Relaxed crystal structures

Er4O4S3 (Amm2), relaxed in r2SCAN:
{"group": "Amm2", "cell": {"a": 8.065, "b": 3.723, "c": 11.942}, "sites": [["Er", "2a", 0, 0, 0], ["Er", "2b", 0.5, 0, 0.0166], ["Er", "4c", 0.2363, 0, 0.6852], ["O", "2a", 0, 0, 0.5925], ["O", "2b", 0.5, 0, 0.6185], ["O", "4c", 0.245, 0, 0.0844], ["S", "2a", 0, 0, 0.3175], ["S", "4c", 0.3665, 0, 0.3509]]}
